Relaxed structures from a DFT study of these cases:
- an O vacancy with added NH near the interface of amorphous HfO2 on amorphous In2O3
- an O vacancy near the interface of amorphous HfO2 on amorphous In2O3

They can include metastable forms and reference structures, such as a clean host or a free molecule. Learned potentials proposed many of the starting structures, and made any amorphous part.

A periodic cell (HHf40In52NO157, charge +2), relaxed in r2SCAN:
251
Lattice="11 0 0 0 11 0 0 0 26.2338" pbc="T T T"
O 10.901 9.489 0.014
Hf 7.732 8.138 0.224
Hf 5.559 5.497 0.299
O 9.539 7.162 0.292
O 5.848 9.473 0.262
O 10.97 4.573 0.432
O 3.871 6.462 0.515
In 9.841 0.223 0.642
O 1.071 0.835 0.566
In 1.797 5.689 0.605
O 7.737 0.869 0.752
O 2.716 3.682 0.993
O 2.798 9.685 1.119
In 5.725 0.347 1.389
In 0.764 2.895 1.393
In 4.314 8.294 1.407
O 3.783 1.283 1.591
O 6.479 7.195 1.626
O 8.672 9.345 1.679
O 9.911 1.984 1.895
In 10.738 8.332 1.894
In 7.925 2.839 2.02
O 5.561 4.615 2.077
O 1.531 7.265 2.087
In 2.128 0.158 2.448
O 6.093 2.022 2.649
In 4.188 3.079 2.696
O 1.008 4.768 2.902
O 8.197 4.663 3.128
O 0.198 10.196 3.073
O 5.606 10.168 3.232
O 1.367 1.957 3.29
In 7.479 9.201 3.335
In 6.405 5.979 3.429
O 4.277 7.475 3.399
In 10.129 5.337 3.568
O 10.066 7.451 3.743
In 2.354 6.443 3.795
In 10.297 1.426 3.921
O 8.253 1.942 4.075
O 3.494 4.528 4.182
O 7.173 7.571 4.478
O 2.676 10.555 4.5
In 6.321 0.953 4.569
In 1.576 3.6 4.648
O 4.321 2.018 4.653
O 10.424 3.435 4.791
In 4.225 9.048 4.829
In 0.796 9.575 5.026
O 7.864 10.412 4.971
In 8.219 3.634 5.342
O 2.245 8.036 5.296
O 6.333 5.054 5.39
O 9.183 5.496 5.641
O 1.295 5.574 5.591
In 8.977 7.531 5.622
O 10.721 0.468 5.708
In 4.747 3.738 5.838
In 3.188 0.876 6.124
O 5.093 10.72 6.144
O 6.661 2.455 6.187
O 1.817 2.548 6.441
O 10.387 8.891 6.485
O 4.618 7.95 6.644
In 9.012 10.557 6.657
In 10.721 4.873 6.92
In 6.021 6.404 7.043
In 2.589 6.699 7.006
O 7.595 7.923 7.142
O 4.17 5.224 7.333
In 0.313 1.588 7.536
O 4.186 2.356 7.473
O 9.622 3.079 7.471
O 1.902 10.871 7.617
In 5.766 9.427 7.784
In 6.018 1.442 7.869
O 7.447 10.86 8.055
O 1.454 4.914 8.171
O 10.014 6.407 8.226
O 10.174 0.065 8.434
In 2.905 3.568 8.567
O 7.164 5.275 8.64
O 1.652 7.602 8.609
In 0.413 9.244 8.562
O 4.766 0.035 9.028
In 8.268 7.2 9.049
O 6.047 7.869 9.125
In 8.532 3.549 9.254
O 1.439 2.112 9.399
In 2.691 0.309 9.586
O 6.572 2.577 9.564
In 0.536 5.995 9.679
O 9.569 8.822 9.719
In 8.698 10.868 9.981
O 10.119 4.457 10.171
In 5.819 4.784 10.166
O 3.98 3.955 10.306
O 1.487 9.835 10.42
O 9.188 1.898 10.64
O 6.799 10.322 10.843
In 5.595 1.073 10.866
In 0.172 2.834 11.049
In 6.057 8.405 11.123
O 3.44 6.8 11.231
O 7.885 7.265 11.272
O 3.602 0.99 11.367
O 1.4 4.595 11.402
N 4.898 6.609 11.423
O 7.361 4.442 11.542
O 0.47 7.096 11.455
In 9.724 8.293 11.818
In 2.038 8.462 11.86
O 9.095 10.312 12.05
In 3.274 4.868 12.138
H 4.998 6.478 12.438
In 8.215 2.737 12.463
O 6.66 1.375 12.594
O 0.887 1.598 12.731
O 10.112 3.719 12.925
In 0.162 5.493 12.954
In 7.77 5.884 12.974
In 3.001 1.988 13.065
O 4.469 3.473 13.15
O 5.912 8.89 13.178
O 0.303 9.018 13.299
In 7.269 10.469 13.261
O 9.523 6.864 13.448
O 3.226 8.852 13.487
In 10.429 10.914 13.497
O 9.248 1.596 14.02
O 1.615 3.946 14.118
O 3.899 5.923 14.051
O 7.295 3.715 14.308
O 6.382 6.259 14.469
O 3.674 0.859 14.612
Hf 0.146 2.638 14.59
O 8.905 9.449 14.647
Hf 4.714 8.001 14.694
Hf 5.351 4.287 14.844
O 0.748 6.386 14.764
In 2.307 10.259 14.761
O 0.606 0.516 15.136
O 6.955 0.383 15.191
Hf 10.484 8.034 15.166
Hf 2.418 5.5 15.529
Hf 7.985 2.222 15.65
O 9.746 3.623 15.692
O 1.269 8.764 15.734
O 6.351 8.507 15.8
O 3.589 3.835 15.915
O 3.953 9.656 16.043
Hf 4.968 0.564 16.22
O 5.923 2.587 16.244
O 9.163 6.496 16.194
O 3.449 7.13 16.262
Hf 7.181 6.865 16.526
Hf 8.134 10.063 16.519
O 9.214 0.823 16.588
O 0.959 2.447 16.562
O 5.78 5.32 16.679
O 10.064 9.258 16.907
Hf 9.413 4.727 17.309
Hf 0.176 0.77 17.403
O 1.782 5.046 17.38
Hf 2.382 8.482 17.391
O 8.082 3.204 17.513
O 6.298 10.704 17.502
O 3.705 1.134 17.625
Hf 2.606 3.107 17.665
O 7.845 8.34 17.793
O 1.561 10.362 17.874
Hf 6.284 3.966 18.025
O 0.739 7.46 18.108
O 7.678 5.605 18.267
O 4.437 3.432 18.546
O 10.648 4.444 18.78
O 8.545 10.348 18.806
O 1.544 1.658 18.927
Hf 10.026 8.594 18.873
O 10.137 1.54 19.036
Hf 6.621 9.646 19.15
O 3.24 9.026 19.19
Hf 2.973 0.125 19.388
Hf 1.251 5.814 19.375
O 5.865 7.812 19.375
O 2.169 3.876 19.637
O 3.184 6.279 19.551
O 9.088 7.187 19.907
O 5.008 10.691 19.925
Hf 0.275 2.915 20.139
O 6.165 4.449 20.089
Hf 7.175 6.385 20.247
O 10.555 9.909 20.276
Hf 8.988 0.58 20.425
Hf 4.133 3.639 20.53
Hf 4.064 7.654 20.534
O 7.244 1.775 20.588
O 0.518 7.437 20.612
O 3.705 1.678 20.776
O 7.242 10.215 21.056
O 0.327 4.902 21.174
O 1.978 10.721 21.209
O 9.62 2.468 21.341
O 8.475 5.109 21.288
Hf 5.671 0.751 21.55
O 5.511 6.638 21.527
Hf 7.493 3.463 21.834
Hf 9.937 6.513 21.847
Hf 0.893 9.08 21.758
O 1.129 2.446 21.983
O 3.241 4.707 21.968
O 7.837 7.565 22
O 5.412 2.825 22.149
O 2.81 8.034 22.059
O 9.357 0.106 22.377
O 10.044 8.506 22.647
O 4.289 10.905 22.731
Hf 2.513 1.047 22.821
Hf 8.084 9.54 22.891
Hf 1.359 4.427 23.016
O 6.501 4.765 23.191
O 0.684 6.443 23.191
Hf 10.267 1.758 23.292
Hf 6.534 6.783 23.403
O 6.816 0.305 23.505
O 8.254 2.762 23.52
Hf 4.479 4.381 23.61
O 6.191 8.815 23.638
O 0.851 0.565 23.816
O 3.026 2.808 23.803
O 1.187 9.009 23.84
O 9.241 6.26 23.902
O 10.802 3.629 24.006
O 4.613 6.41 24.01
Hf 2.655 7.285 24.036
O 2.534 5.207 24.495
Hf 5.056 10.284 24.541
Hf 10.494 7.853 24.7
O 8.605 8.996 24.807
O 3.17 0.424 24.866
O 3.549 8.901 24.93
O 9.387 1.091 25.023
Hf 7.461 1.747 25.099
In 9.419 4.704 25.304
O 6.937 6.534 25.431
O 5.002 3.866 25.506
O 5.511 1.116 25.576
O 1.285 7.326 25.611
Hf 1.804 10.096 25.554
In 3.565 2.242 25.872
O 7.864 3.569 26.182

A periodic cell (HHf40In52NO157, charge +2), relaxed in r2SCAN:
251
Lattice="11 0 0 0 11 0 0 0 26.2338" pbc="T T T"
O 10.909 9.506 0.035
Hf 5.393 5.488 0.169
O 9.531 7.196 0.298
Hf 7.748 8.213 0.253
O 5.843 9.504 0.268
O 10.955 4.588 0.482
In 9.824 0.228 0.617
O 1.108 0.856 0.559
O 3.799 6.537 0.595
In 1.733 5.752 0.746
O 7.729 0.888 0.751
O 2.731 3.718 0.992
O 2.807 9.708 1.132
In 5.736 0.378 1.399
In 0.79 2.893 1.384
In 4.352 8.354 1.467
O 3.8 1.315 1.607
O 8.685 9.412 1.725
O 9.941 1.964 1.87
O 6.586 7.487 1.876
In 7.967 2.828 1.991
O 5.55 4.692 1.979
In 10.685 8.413 1.954
O 1.442 7.341 2.191
In 2.15 0.18 2.459
O 6.114 2.078 2.649
In 4.213 3.124 2.699
O 8.333 4.716 2.87
O 1.093 4.83 2.917
O 0.219 10.246 3.147
O 1.399 1.988 3.293
In 6.627 5.878 3.311
O 5.612 10.198 3.259
O 4.202 7.577 3.437
In 7.398 9.036 3.353
In 10.177 5.328 3.551
O 9.896 7.441 3.705
In 10.322 1.383 3.886
In 2.368 6.509 3.86
O 8.284 1.95 4.074
O 3.541 4.53 4.235
In 6.373 0.937 4.543
O 2.691 10.608 4.52
O 4.357 2.001 4.665
O 10.457 3.423 4.7
In 1.601 3.624 4.676
O 7.095 7.43 4.665
In 4.22 9.114 4.871
O 7.869 10.326 4.943
In 0.848 9.657 5.124
O 6.493 4.859 5.217
O 2.261 8.088 5.398
In 8.365 3.515 5.507
O 1.346 5.6 5.623
O 10.652 0.467 5.723
O 9.257 5.478 5.66
In 9.059 7.521 5.656
In 4.847 3.704 5.83
In 3.206 0.906 6.146
O 6.717 2.354 6.216
O 5.108 10.724 6.223
O 1.788 2.568 6.504
O 10.427 8.879 6.51
In 6.242 6.489 6.586
O 4.675 7.944 6.628
In 8.951 10.473 6.677
In 10.775 4.954 7.026
In 2.718 6.722 7.07
O 7.669 7.99 7.207
O 4.527 5.276 7.319
O 9.637 3.097 7.396
In 0.257 1.52 7.525
O 4.203 2.389 7.494
O 1.886 10.876 7.578
In 5.977 1.307 7.821
In 5.74 9.306 7.915
O 1.612 5.017 8.141
O 7.403 10.753 8.123
O 10.12 6.51 8.319
O 10.117 0.004 8.431
O 7.413 5.209 8.35
In 2.747 3.404 8.567
In 0.342 9.146 8.608
O 1.764 7.643 8.67
O 4.704 10.937 9.032
In 8.242 7.136 9.111
O 5.999 7.637 9.196
In 8.573 3.506 9.258
In 5.639 4.754 9.294
O 1.368 2.027 9.404
O 6.517 2.564 9.447
In 2.642 0.242 9.595
In 0.684 5.993 9.745
O 9.525 8.798 9.764
O 10.366 4.317 9.937
In 8.629 10.804 10.011
O 3.865 4.254 10.096
O 1.407 9.841 10.45
O 9.19 1.855 10.607
In 5.569 1.019 10.811
O 6.656 10.175 10.888
In 0.237 2.829 11.097
In 5.768 8.203 11.171
O 3.568 1.195 11.263
O 7.822 4.433 11.277
O 3.805 7.268 11.345
O 7.807 7.314 11.301
N 6.374 4.854 11.412
O 1.57 4.679 11.51
O 0.481 7.115 11.485
H 5.92 4.029 11.819
In 9.692 8.274 11.854
In 2.086 8.472 11.857
In 3.541 5.281 11.957
O 9.028 10.31 12.066
In 8.278 2.675 12.444
O 6.664 1.374 12.501
O 0.909 1.603 12.764
O 10.165 3.699 12.858
In 2.986 2.178 13.025
In 0.209 5.491 12.998
In 7.661 5.955 12.95
O 4.414 3.67 13.076
O 5.881 8.743 13.185
In 7.162 10.406 13.191
O 0.229 9.01 13.32
O 9.5 6.808 13.442
O 3.168 8.968 13.542
In 10.357 10.89 13.535
O 9.235 1.604 14.021
O 3.891 6.027 14.089
O 7.242 3.705 14.175
O 1.547 3.969 14.218
O 3.649 0.968 14.561
Hf 0.12 2.64 14.616
O 6.407 6.238 14.562
O 8.837 9.425 14.646
Hf 4.626 8.02 14.708
Hf 5.328 4.335 14.834
O 0.732 6.427 14.802
In 2.269 10.364 14.783
O 6.897 0.387 15.123
O 0.537 0.533 15.163
Hf 10.461 8.051 15.173
Hf 2.4 5.521 15.542
Hf 7.94 2.249 15.615
O 9.684 3.657 15.654
O 1.228 8.822 15.745
O 6.269 8.519 15.834
O 3.569 3.854 15.904
O 3.899 9.73 16.057
Hf 4.919 0.6 16.189
O 5.902 2.63 16.2
O 9.138 6.531 16.227
O 3.399 7.171 16.308
Hf 7.13 6.879 16.532
Hf 8.074 10.086 16.49
O 9.138 0.854 16.571
O 0.89 2.456 16.597
O 5.72 5.341 16.712
O 10.031 9.336 16.908
Hf 9.383 4.751 17.302
Hf 0.108 0.763 17.414
O 1.762 5.064 17.391
Hf 2.322 8.514 17.406
O 8.043 3.233 17.483
O 6.266 10.754 17.481
O 3.653 1.163 17.603
Hf 2.566 3.112 17.657
O 7.815 8.376 17.794
O 1.525 10.389 17.895
Hf 6.254 3.989 18.031
O 0.686 7.488 18.14
O 7.647 5.622 18.28
O 4.407 3.432 18.537
O 10.613 4.464 18.784
O 8.496 10.381 18.808
O 1.501 1.665 18.941
Hf 9.948 8.621 18.852
O 10.088 1.556 19.034
Hf 6.576 9.677 19.132
O 3.199 9.024 19.224
Hf 2.931 0.136 19.387
Hf 1.222 5.829 19.39
O 5.84 7.833 19.419
O 2.133 3.881 19.633
O 3.164 6.267 19.599
O 9.062 7.196 19.917
O 4.974 10.73 19.898
Hf 0.239 2.927 20.135
O 6.121 4.476 20.096
Hf 7.141 6.406 20.271
O 10.512 9.899 20.274
Hf 8.948 0.591 20.426
Hf 4.089 3.648 20.513
O 7.208 1.783 20.578
Hf 4.04 7.65 20.575
O 0.514 7.42 20.674
O 3.659 1.687 20.789
O 7.196 10.217 21.055
O 0.302 4.908 21.186
O 1.947 10.715 21.211
O 9.585 2.48 21.333
O 8.443 5.121 21.302
Hf 5.633 0.759 21.541
O 5.495 6.655 21.61
Hf 7.469 3.464 21.825
Hf 0.863 9.081 21.774
Hf 9.899 6.526 21.861
O 1.085 2.449 21.991
O 3.207 4.711 21.959
O 7.823 7.577 22.011
O 5.381 2.839 22.138
O 2.788 8.002 22.112
O 9.327 0.112 22.371
O 10.023 8.517 22.67
O 4.266 10.888 22.72
Hf 2.486 1.044 22.816
Hf 8.055 9.549 22.894
Hf 1.318 4.429 23.029
O 6.501 4.747 23.225
Hf 10.242 1.76 23.281
O 0.566 6.411 23.275
O 6.782 0.29 23.494
O 8.223 2.723 23.486
Hf 6.612 6.75 23.476
Hf 4.453 4.37 23.567
O 6.2 8.782 23.689
O 0.825 0.552 23.805
O 2.991 2.804 23.8
O 9.085 6.288 23.928
O 1.177 8.986 23.867
O 10.761 3.631 24.03
Hf 2.656 7.281 24.091
O 4.675 6.354 24.175
O 2.539 5.214 24.454
Hf 5.053 10.283 24.537
Hf 10.479 7.86 24.722
O 8.61 9.047 24.827
O 3.159 0.418 24.852
O 3.551 8.897 24.95
O 9.366 1.085 25.009
Hf 7.441 1.753 25.088
In 9.411 4.733 25.337
O 4.967 3.809 25.461
O 5.498 1.109 25.574
O 6.885 6.578 25.588
O 1.276 7.317 25.646
Hf 1.808 10.093 25.57
In 3.529 2.225 25.874
O 7.877 3.541 26.139

A periodic cell (HHf40In52NO157, charge +2), relaxed in r2SCAN:
251
Lattice="11 0 0 0 11 0 0 0 26.2338" pbc="T T T"
O 10.869 9.492 0.007
Hf 7.708 8.14 0.216
Hf 5.603 5.466 0.329
O 9.517 7.15 0.264
O 5.825 9.463 0.26
O 10.977 4.577 0.415
In 1.811 5.684 0.538
O 3.904 6.43 0.502
In 9.817 0.232 0.639
O 1.046 0.828 0.571
O 7.711 0.884 0.747
O 2.703 3.678 0.994
O 2.776 9.669 1.117
In 5.706 0.335 1.393
In 0.744 2.906 1.413
In 4.292 8.273 1.384
O 3.76 1.268 1.593
O 6.507 7.16 1.627
O 8.657 9.346 1.663
O 9.888 1.989 1.901
In 10.725 8.306 1.882
In 7.9 2.842 2.039
O 5.562 4.59 2.107
O 1.519 7.221 2.056
In 2.105 0.141 2.453
O 6.072 2.003 2.655
In 4.169 3.058 2.701
O 0.974 4.729 2.915
O 0.189 10.159 3.062
O 8.178 4.654 3.166
O 5.598 10.146 3.231
O 1.342 1.935 3.292
In 7.479 9.182 3.326
O 4.273 7.441 3.373
In 6.364 5.976 3.464
In 10.118 5.321 3.612
O 10.032 7.437 3.734
In 2.34 6.4 3.767
In 10.273 1.421 3.931
O 8.227 1.926 4.081
O 3.475 4.498 4.175
O 7.149 7.572 4.485
O 2.666 10.526 4.499
In 6.309 0.924 4.574
O 4.314 1.984 4.664
In 1.552 3.575 4.661
O 10.393 3.409 4.816
In 4.212 9.015 4.811
In 0.773 9.544 5.018
O 7.849 10.387 4.972
In 8.182 3.633 5.345
O 2.222 8.003 5.251
O 6.324 5.029 5.421
O 1.252 5.555 5.579
In 8.937 7.502 5.628
O 10.706 0.434 5.701
O 9.183 5.473 5.686
In 4.739 3.693 5.835
In 3.178 0.846 6.129
O 6.657 2.412 6.204
O 5.087 10.692 6.159
O 1.821 2.507 6.418
O 10.356 8.851 6.479
O 4.594 7.893 6.601
In 8.997 10.535 6.651
In 10.728 4.839 6.963
In 2.565 6.689 6.971
In 5.962 6.316 7.154
O 7.56 7.855 7.172
O 4.124 5.176 7.263
In 0.327 1.545 7.542
O 4.186 2.321 7.531
O 9.684 3.018 7.515
O 1.867 10.861 7.603
In 5.755 9.324 7.766
In 6.008 1.372 7.869
O 7.414 10.767 8.069
O 1.513 4.939 8.162
O 10.048 6.37 8.278
O 10.134 10.99 8.43
In 3.008 3.646 8.617
O 7.267 5.11 8.635
O 1.665 7.633 8.586
In 0.37 9.218 8.567
In 8.242 7.085 9.037
O 4.699 10.893 9.009
O 5.922 7.683 9.073
In 8.683 3.432 9.344
O 1.511 2.165 9.366
In 2.655 0.334 9.561
O 6.615 2.364 9.634
In 0.618 6.019 9.687
O 9.493 8.706 9.804
In 8.63 10.702 9.985
O 10.352 4.355 10.14
O 4.131 4.412 10.208
In 6.125 4.553 10.319
O 1.362 9.945 10.397
O 9.335 1.706 10.627
In 5.551 0.797 10.813
O 6.679 9.993 10.802
In 5.426 8.274 11.026
In 0.343 2.832 11.073
O 7.926 6.783 11.211
O 3.586 1.202 11.273
O 3.53 7.376 11.308
O 7.799 4.057 11.439
O 0.441 7.114 11.445
O 1.676 4.664 11.5
N 6.503 6.473 11.521
In 9.61 8.182 11.891
In 1.908 8.614 11.871
In 3.563 5.411 11.997
O 8.945 10.227 12.112
In 8.188 2.265 12.349
H 6.459 6.473 12.547
O 6.53 1.097 12.577
O 0.986 1.771 12.778
In 3.082 2.287 12.992
O 4.535 3.784 13.027
O 10.12 3.896 13.027
In 0.413 5.548 12.976
O 5.677 8.761 13.115
In 8.339 5.147 13.229
O 0.175 8.998 13.3
In 7.105 10.203 13.283
O 9.598 6.8 13.488
O 3.064 9.14 13.499
In 10.24 10.804 13.657
O 9.293 1.613 14.001
O 7.263 3.42 14.147
O 4.045 6.13 14.114
O 1.625 4.037 14.232
O 6.853 5.919 14.502
O 3.684 1.087 14.576
Hf 0.157 2.71 14.591
Hf 4.471 8.179 14.698
O 8.816 9.364 14.687
Hf 5.442 4.311 14.808
O 0.876 6.493 14.794
In 2.26 10.524 14.785
O 0.512 0.597 15.141
O 6.947 0.364 15.167
Hf 10.513 8.004 15.208
Hf 2.509 5.539 15.566
Hf 7.978 2.205 15.669
O 9.665 3.648 15.682
O 6.213 8.415 15.683
O 1.238 8.924 15.713
O 3.644 3.869 15.891
O 3.887 9.813 16.027
Hf 4.945 0.663 16.194
O 5.934 2.638 16.229
O 9.242 6.521 16.253
O 3.383 7.243 16.32
Hf 7.165 6.854 16.404
Hf 8.101 10.079 16.535
O 9.192 0.827 16.587
O 0.928 2.502 16.571
O 5.72 5.385 16.655
O 10.047 9.307 16.921
Hf 9.381 4.754 17.33
Hf 0.138 0.832 17.424
O 1.811 5.084 17.381
Hf 2.291 8.573 17.387
O 8.038 3.225 17.525
O 6.256 10.735 17.474
O 3.676 1.194 17.614
Hf 2.595 3.143 17.664
O 7.768 8.374 17.711
O 1.518 10.445 17.901
Hf 6.251 4.03 18.009
O 0.703 7.495 18.084
O 7.644 5.645 18.23
O 4.418 3.474 18.546
O 10.646 4.481 18.772
O 8.506 10.366 18.806
O 1.516 1.718 18.931
Hf 9.995 8.631 18.87
O 10.097 1.587 19.039
Hf 6.578 9.685 19.132
O 3.2 9.079 19.181
Hf 2.947 0.178 19.396
Hf 1.238 5.852 19.369
O 5.838 7.861 19.377
O 2.151 3.918 19.638
O 3.165 6.307 19.569
O 9.038 7.231 19.888
O 4.98 10.738 19.916
Hf 0.251 2.958 20.148
O 6.144 4.489 20.076
Hf 7.14 6.423 20.228
O 10.523 9.951 20.268
Hf 8.952 0.611 20.43
Hf 4.111 3.686 20.532
Hf 4.037 7.705 20.519
O 7.218 1.81 20.594
O 0.477 7.476 20.586
O 3.681 1.722 20.773
O 7.208 10.249 21.049
O 0.302 4.938 21.167
O 1.944 10.767 21.204
O 9.593 2.499 21.345
O 8.449 5.142 21.267
O 5.478 6.67 21.504
Hf 5.644 0.789 21.551
Hf 0.862 9.119 21.746
Hf 7.468 3.501 21.834
Hf 9.903 6.546 21.837
O 1.106 2.486 21.985
O 3.207 4.73 21.978
O 7.805 7.589 21.996
O 2.775 8.085 22.036
O 5.386 2.863 22.146
O 9.323 0.138 22.377
O 10.015 8.537 22.632
O 4.259 10.94 22.728
Hf 2.478 1.078 22.829
Hf 8.052 9.567 22.886
Hf 1.327 4.457 23.016
O 6.468 4.801 23.181
O 0.674 6.483 23.168
Hf 10.231 1.794 23.299
Hf 6.478 6.82 23.384
O 6.786 0.338 23.507
O 8.214 2.793 23.524
Hf 4.45 4.405 23.616
O 6.157 8.851 23.62
O 0.813 0.605 23.813
O 3.003 2.83 23.812
O 1.158 9.05 23.824
O 9.241 6.281 23.888
O 10.763 3.668 23.998
O 4.557 6.445 23.952
Hf 2.623 7.318 24.005
O 2.497 5.233 24.508
Hf 5.024 10.308 24.535
Hf 10.471 7.88 24.684
O 8.576 9.011 24.796
O 3.134 0.436 24.867
O 3.525 8.916 24.918
O 9.354 1.128 25.03
Hf 7.427 1.779 25.107
In 9.399 4.752 25.327
O 6.9 6.555 25.405
O 4.992 3.874 25.5
O 5.483 1.123 25.585
O 1.273 7.365 25.596
Hf 1.778 10.098 25.565
In 3.545 2.247 25.878
O 7.821 3.619 26.201

A periodic cell (HHf40In52NO157, charge +3, net moment 1 μB), relaxed in r2SCAN:
251
Lattice="11 0 0 0 11 0 0 0 26.2338" pbc="T T T"
O 10.879 9.453 0.02
Hf 7.712 8.128 0.204
O 5.854 9.459 0.239
Hf 5.566 5.465 0.335
O 9.524 7.135 0.291
O 10.983 4.533 0.447
In 1.845 5.606 0.496
In 9.797 0.178 0.611
O 1.075 0.761 0.558
O 3.882 6.438 0.57
O 7.726 0.859 0.727
O 2.707 3.624 0.981
O 2.728 9.539 1.19
In 0.756 2.789 1.276
In 5.749 0.322 1.378
In 4.394 8.287 1.438
O 3.788 1.218 1.575
O 6.482 7.205 1.667
O 8.64 9.339 1.671
O 9.902 1.935 1.855
In 10.647 8.338 1.907
In 7.933 2.846 2.03
O 5.564 4.584 2.11
O 1.455 7.152 2.101
In 2.135 0.125 2.458
O 6.105 1.991 2.637
In 4.183 3.023 2.689
O 1.065 5.022 2.879
O 8.236 4.715 3.006
O 0.2 10.175 3.062
O 1.392 2.008 3.218
O 5.597 10.112 3.195
In 7.459 9.123 3.339
O 4.261 7.481 3.426
In 6.48 5.91 3.459
In 10.115 5.36 3.583
O 10.02 7.475 3.758
In 10.305 1.42 3.875
In 2.446 6.43 3.876
O 8.267 1.985 4.083
O 3.5 4.466 4.172
In 6.335 0.92 4.549
O 7.159 7.53 4.529
O 2.655 10.539 4.497
O 4.335 1.955 4.637
O 10.468 3.448 4.633
In 1.58 3.609 4.647
In 4.229 9.034 4.877
O 7.864 10.407 4.919
In 0.77 9.561 5.035
O 2.234 8.036 5.312
O 6.406 4.958 5.413
In 8.281 3.56 5.485
O 1.309 5.556 5.605
O 10.698 0.467 5.667
O 9.233 5.454 5.65
In 8.942 7.485 5.698
In 4.797 3.655 5.817
In 3.179 0.838 6.119
O 6.681 2.338 6.213
O 5.085 10.643 6.163
O 1.813 2.551 6.437
O 10.341 8.886 6.473
In 8.972 10.553 6.63
O 4.602 7.852 6.662
In 10.753 4.919 7.006
In 2.618 6.708 7.041
In 6.003 6.266 7.145
O 4.155 5.131 7.242
O 7.551 7.808 7.224
O 9.621 3.07 7.37
In 0.305 1.549 7.511
O 4.189 2.267 7.463
O 1.847 10.861 7.577
In 5.969 1.267 7.835
In 5.746 9.239 7.881
O 7.395 10.7 8.061
O 1.525 5.007 8.178
O 10.043 6.469 8.252
O 10.097 0.063 8.389
In 2.9 3.549 8.472
O 7.227 5.049 8.605
O 1.673 7.681 8.61
In 0.322 9.229 8.57
O 4.676 10.843 8.994
In 8.233 7.069 9.141
O 5.948 7.564 9.153
In 8.626 3.41 9.273
O 1.449 2.125 9.352
In 2.616 0.286 9.553
O 6.596 2.267 9.585
In 0.607 6.074 9.701
O 9.522 8.795 9.724
O 10.32 4.37 9.945
In 8.617 10.741 9.973
In 5.955 4.343 10.145
O 3.969 4.082 10.158
O 1.297 9.957 10.45
O 9.305 1.766 10.625
In 5.555 0.656 10.815
O 6.725 9.902 10.797
In 0.272 2.92 11.034
In 5.733 8.009 11.186
O 3.577 0.98 11.306
O 7.686 4.13 11.295
O 8.019 7.039 11.282
O 3.546 7.368 11.33
O 1.575 4.687 11.474
O 0.453 7.148 11.46
N 5.643 5.933 11.724
In 9.657 8.256 11.835
In 3.522 5.315 11.866
In 1.957 8.607 11.891
O 9.003 10.292 12.092
In 8.167 2.42 12.373
O 6.597 1.087 12.511
O 0.927 1.76 12.724
H 5.797 5.968 12.738
In 3.087 2.128 12.941
O 10.018 3.917 12.895
In 8.157 5.468 12.883
In 0.343 5.563 12.995
O 4.343 3.717 13.098
In 10.544 0.06 13.242
O 5.726 8.747 13.187
O 0.171 9.092 13.3
In 7.188 10.214 13.288
O 9.62 6.832 13.495
O 3.004 9.103 13.612
O 9.29 1.613 13.971
O 7.179 3.45 14.1
O 4.064 6.096 14.228
O 1.463 4.121 14.276
O 6.862 5.963 14.473
O 3.692 1.047 14.591
Hf 0.079 2.739 14.615
O 0.93 6.655 14.715
Hf 4.46 8.134 14.725
O 8.654 9.216 14.735
Hf 5.375 4.321 14.79
In 2.255 10.522 14.894
O 0.513 0.607 15.088
Hf 10.377 8.009 15.107
O 6.937 0.391 15.157
Hf 7.944 2.258 15.612
Hf 2.453 5.559 15.56
O 9.628 3.688 15.657
O 6.088 8.376 15.843
O 1.108 8.908 15.823
O 3.579 3.875 15.91
O 3.838 9.806 16.117
Hf 4.944 0.665 16.208
O 5.905 2.649 16.232
O 9.304 6.545 16.269
O 3.277 7.28 16.337
Hf 7.183 6.858 16.352
Hf 8.115 10.15 16.498
O 9.181 0.891 16.564
O 0.878 2.499 16.581
O 5.725 5.394 16.625
O 10.168 9.446 16.873
Hf 9.386 4.766 17.334
Hf 0.113 0.81 17.408
O 1.749 5.102 17.385
O 8.026 3.248 17.495
Hf 2.334 8.564 17.529
O 6.272 10.727 17.454
O 3.691 1.228 17.627
Hf 2.573 3.165 17.653
O 7.902 8.402 17.677
O 1.579 10.459 17.855
Hf 6.238 4.044 17.98
O 7.644 5.668 18.203
O 0.695 7.545 18.185
O 4.398 3.518 18.541
O 10.623 4.474 18.806
Hf 9.942 8.628 18.819
O 8.522 10.393 18.782
O 1.521 1.713 18.933
O 10.11 1.567 19.04
Hf 6.598 9.691 19.116
O 3.233 9.098 19.261
Hf 2.97 0.211 19.398
Hf 1.223 5.848 19.405
O 5.879 7.863 19.388
O 3.154 6.355 19.543
O 2.152 3.928 19.65
O 9.086 7.197 19.884
O 5.021 10.775 19.885
Hf 0.26 2.943 20.148
O 6.167 4.475 20.064
Hf 7.173 6.403 20.215
O 10.52 9.889 20.25
Hf 8.967 0.598 20.43
Hf 4.121 3.681 20.528
O 7.24 1.791 20.599
Hf 4.072 7.679 20.559
O 0.536 7.413 20.699
O 3.686 1.722 20.779
O 7.232 10.226 21.038
O 0.307 4.907 21.204
O 1.947 10.757 21.2
O 9.609 2.478 21.345
O 8.462 5.128 21.276
Hf 5.665 0.779 21.547
O 5.513 6.631 21.516
Hf 7.489 3.482 21.827
Hf 0.869 9.104 21.756
Hf 9.922 6.525 21.858
O 1.117 2.465 21.996
O 3.226 4.727 21.99
O 7.835 7.573 21.992
O 5.405 2.851 22.14
O 2.812 8.059 22.072
O 9.351 0.107 22.369
O 10.038 8.514 22.661
O 4.276 10.914 22.717
Hf 2.488 1.045 22.827
Hf 8.073 9.542 22.879
Hf 1.341 4.425 23.03
O 6.497 4.763 23.206
Hf 10.255 1.764 23.287
O 0.655 6.429 23.252
Hf 6.534 6.778 23.394
O 6.805 0.305 23.491
O 8.243 2.766 23.512
Hf 4.48 4.377 23.615
O 6.182 8.811 23.621
O 0.827 0.563 23.803
O 3.031 2.797 23.814
O 1.182 9.001 23.847
O 9.206 6.26 23.909
O 10.793 3.626 24.034
O 4.597 6.409 23.986
Hf 2.657 7.289 24.027
O 2.523 5.201 24.53
Hf 5.047 10.278 24.518
Hf 10.492 7.838 24.703
O 8.594 8.991 24.804
O 3.148 0.38 24.877
O 3.556 8.879 24.943
O 9.376 1.094 25.015
Hf 7.45 1.754 25.088
In 9.409 4.713 25.327
O 6.9 6.533 25.442
O 4.995 3.864 25.517
O 5.502 1.105 25.559
O 1.306 7.345 25.644
Hf 1.808 10.028 25.586
In 3.588 2.203 25.859
O 7.849 3.57 26.182
